Relaxed structures from a DFT study of RhCl adsorbed on Al/Rh-terminated RhAl(110)

They can include metastable forms and reference structures, such as a clean host or a free molecule. Learned potentials proposed many of the starting structures, and made any amorphous part.

A slab (Al32ClRh33), relaxed in rev-vdW-DF2 with the first 32 atoms held:
66
Lattice="10.3569 0 0 -3.4523 9.7646 0 0 0 22.5" pbc="T T F"
Rh 0.863 1.221 6
Al 3.452 1.221 6
Rh 6.042 1.221 6
Al 8.631 1.221 6
Al 0 3.662 6
Rh 2.589 3.662 6
Al 5.178 3.662 6
Rh 7.768 3.662 6
Rh -0.863 6.103 6
Al 1.726 6.103 6
Rh 4.315 6.103 6
Al 6.905 6.103 6
Al -1.726 8.544 6
Rh 0.863 8.544 6
Al 3.452 8.544 6
Rh 6.042 8.544 6
Al 0 0 8.114
Rh 2.589 0 8.114
Al 5.178 0 8.114
Rh 7.768 0 8.114
Rh -0.863 2.441 8.114
Al 1.726 2.441 8.114
Rh 4.315 2.441 8.114
Al 6.905 2.441 8.114
Al -1.726 4.882 8.114
Rh 0.863 4.882 8.114
Al 3.452 4.882 8.114
Rh 6.042 4.882 8.114
Rh -2.589 7.324 8.114
Al 0 7.324 8.114
Rh 2.589 7.324 8.114
Al 5.179 7.324 8.114
Rh 0.864 1.221 10.183
Al 3.456 1.227 10.239
Rh 6.038 1.223 10.18
Al 8.628 1.218 10.233
Rh 2.592 3.659 10.18
Al 5.174 3.656 10.239
Rh 7.77 3.663 10.194
Rh -0.886 6.119 10.205
Rh 4.315 6.102 10.183
Rh 0.862 8.541 10.194
Al 3.453 8.548 10.233
Rh 6.056 8.534 10.198
Al 0.011 3.669 10.258
Al 1.723 6.09 10.258
Al 6.905 6.108 10.27
Al -1.731 8.542 10.27
Rh 2.598 0.046 12.241
Rh 7.767 0.001 12.236
Rh 9.497 2.401 12.245
Rh 6.001 4.859 12.241
Rh 2.628 7.334 12.245
Rh 4.316 2.441 12.254
Rh 0.878 4.872 12.274
Rh 7.716 7.36 12.344
Al 5.2 0.022 12.434
Al 10.341 0.014 12.403
Al 6.891 2.414 12.435
Al 1.732 2.47 12.439
Al 8.602 4.772 12.39
Al 3.427 4.867 12.439
Al 5.16 7.334 12.403
Al 0.094 7.388 12.39
Rh -0.944 6.16 14.069
Cl 7.575 7.462 14.853

A slab (Al32ClRh33), relaxed in rev-vdW-DF2 with the first 32 atoms held:
66
Lattice="10.3569 0 0 -3.4523 9.7646 0 0 0 22.5" pbc="T T F"
Rh 0.863 1.221 6
Al 3.452 1.221 6
Rh 6.042 1.221 6
Al 8.631 1.221 6
Al 0 3.662 6
Rh 2.589 3.662 6
Al 5.178 3.662 6
Rh 7.768 3.662 6
Rh -0.863 6.103 6
Al 1.726 6.103 6
Rh 4.315 6.103 6
Al 6.905 6.103 6
Al -1.726 8.544 6
Rh 0.863 8.544 6
Al 3.452 8.544 6
Rh 6.042 8.544 6
Al 0 0 8.114
Rh 2.589 0 8.114
Al 5.178 0 8.114
Rh 7.768 0 8.114
Rh -0.863 2.441 8.114
Al 1.726 2.441 8.114
Rh 4.315 2.441 8.114
Al 6.905 2.441 8.114
Al -1.726 4.882 8.114
Rh 0.863 4.882 8.114
Al 3.452 4.882 8.114
Rh 6.042 4.882 8.114
Rh -2.589 7.324 8.114
Al 0 7.324 8.114
Rh 2.589 7.324 8.114
Al 5.179 7.324 8.114
Rh 0.867 1.221 10.182
Al 3.445 1.218 10.228
Rh 6.048 1.204 10.186
Rh 2.588 3.668 10.18
Rh 7.766 3.662 10.187
Rh -0.864 6.095 10.199
Al 1.728 6.106 10.239
Rh 4.316 6.107 10.191
Al -1.724 8.539 10.242
Rh 0.869 8.541 10.183
Rh 6.025 8.549 10.199
Al 8.644 1.221 10.258
Al 0.002 3.663 10.26
Al 5.174 3.685 10.255
Al 6.902 6.098 10.264
Al 3.461 8.546 10.274
Rh 4.263 2.424 12.228
Rh -0.846 9.761 12.247
Rh 7.847 0.007 12.338
Rh -0.804 2.425 12.252
Al 6.77 2.394 12.268
Rh 0.9 4.901 12.253
Rh 6.039 4.918 12.294
Rh -2.586 7.342 12.254
Rh 2.587 7.324 12.258
Al 1.713 2.437 12.434
Al 3.477 4.886 12.422
Al 0.003 7.333 12.427
Al 5.182 7.318 12.442
Al 1.725 9.745 12.412
Al -3.391 9.761 12.411
Al -1.666 4.942 12.492
Rh 7.752 3.406 14.054
Cl 7.96 1.066 14.698

A slab (Al32ClRh33), relaxed in rev-vdW-DF2 with the first 32 atoms held:
66
Lattice="10.3569 0 0 -3.4523 9.7646 0 0 0 22.5" pbc="T T F"
Rh 0.863 1.221 6
Al 3.452 1.221 6
Rh 6.042 1.221 6
Al 8.631 1.221 6
Al 0 3.662 6
Rh 2.589 3.662 6
Al 5.178 3.662 6
Rh 7.768 3.662 6
Rh -0.863 6.103 6
Al 1.726 6.103 6
Rh 4.315 6.103 6
Al 6.905 6.103 6
Al -1.726 8.544 6
Rh 0.863 8.544 6
Al 3.452 8.544 6
Rh 6.042 8.544 6
Al 0 0 8.114
Rh 2.589 0 8.114
Al 5.178 0 8.114
Rh 7.768 0 8.114
Rh -0.863 2.441 8.114
Al 1.726 2.441 8.114
Rh 4.315 2.441 8.114
Al 6.905 2.441 8.114
Al -1.726 4.882 8.114
Rh 0.863 4.882 8.114
Al 3.452 4.882 8.114
Rh 6.042 4.882 8.114
Rh -2.589 7.324 8.114
Al 0 7.324 8.114
Rh 2.589 7.324 8.114
Al 5.179 7.324 8.114
Rh 0.863 1.22 10.178
Al 3.452 1.208 10.233
Rh 6.042 1.22 10.184
Al 8.632 1.233 10.232
Al -0.011 3.657 10.232
Rh 2.584 3.654 10.186
Rh 7.751 3.673 10.191
Rh -0.863 6.103 10.184
Rh 4.316 6.103 10.211
Al -1.715 8.549 10.233
Rh 0.88 8.532 10.191
Rh 6.047 8.552 10.186
Al 5.18 3.665 10.264
Al 1.729 6.105 10.264
Al 6.903 6.1 10.264
Al 3.451 8.541 10.264
Rh 7.773 0.065 12.242
Rh 4.31 2.377 12.242
Rh 9.481 2.45 12.242
Rh 0.804 4.856 12.242
Rh -2.53 7.35 12.242
Rh -0.849 9.755 12.242
Rh 6.027 4.893 12.289
Rh 2.607 7.311 12.29
Al 0.035 0.049 12.446
Al 1.692 2.392 12.446
Al 6.898 2.483 12.433
Al 3.329 4.71 12.4
Al 8.589 4.875 12.433
Al 0.042 7.33 12.433
Al 5.3 7.497 12.4
Al 1.734 9.723 12.433
Rh 4.324 6.097 13.999
Cl 4.383 6.055 16.208

A slab (Al32ClRh33), relaxed in rev-vdW-DF2 with the first 32 atoms held:
66
Lattice="10.3569 0 0 -3.4523 9.7646 0 0 0 22.5" pbc="T T F"
Rh 0.863 1.221 6
Al 3.452 1.221 6
Rh 6.042 1.221 6
Al 8.631 1.221 6
Al 0 3.662 6
Rh 2.589 3.662 6
Al 5.178 3.662 6
Rh 7.768 3.662 6
Rh -0.863 6.103 6
Al 1.726 6.103 6
Rh 4.315 6.103 6
Al 6.905 6.103 6
Al -1.726 8.544 6
Rh 0.863 8.544 6
Al 3.452 8.544 6
Rh 6.042 8.544 6
Al 0 0 8.114
Rh 2.589 0 8.114
Al 5.178 0 8.114
Rh 7.768 0 8.114
Rh -0.863 2.441 8.114
Al 1.726 2.441 8.114
Rh 4.315 2.441 8.114
Al 6.905 2.441 8.114
Al -1.726 4.882 8.114
Rh 0.863 4.882 8.114
Al 3.452 4.882 8.114
Rh 6.042 4.882 8.114
Rh -2.589 7.324 8.114
Al 0 7.324 8.114
Rh 2.589 7.324 8.114
Al 5.179 7.324 8.114
Rh 0.857 1.238 10.186
Al 3.46 1.223 10.228
Rh 6.038 1.22 10.183
Rh 2.584 3.664 10.183
Al 5.176 3.667 10.242
Rh 7.784 3.657 10.199
Rh -0.863 6.098 10.191
Al 1.724 6.099 10.239
Rh 4.316 6.11 10.199
Rh 0.865 8.538 10.18
Rh 6.043 8.544 10.187
Al 8.618 1.221 10.258
Al -0.008 3.66 10.274
Al 6.907 6.108 10.264
Al -1.722 8.521 10.255
Al 3.451 8.543 10.26
Rh 2.641 0.018 12.228
Rh 4.298 2.445 12.247
Al 0.134 0.047 12.268
Rh 7.709 0.016 12.252
Rh 9.415 2.435 12.338
Rh 0.865 4.882 12.258
Rh 6.038 4.864 12.254
Rh 2.552 7.305 12.253
Rh 7.77 7.287 12.293
Al 5.191 0.005 12.434
Al 6.844 2.445 12.412
Al 1.727 2.461 12.412
Al 3.449 4.872 12.427
Al 8.627 4.888 12.442
Al -0.025 7.32 12.422
Al 5.118 7.263 12.491
Rh 6.059 8.798 14.054
Cl 9.305 1.374 14.697
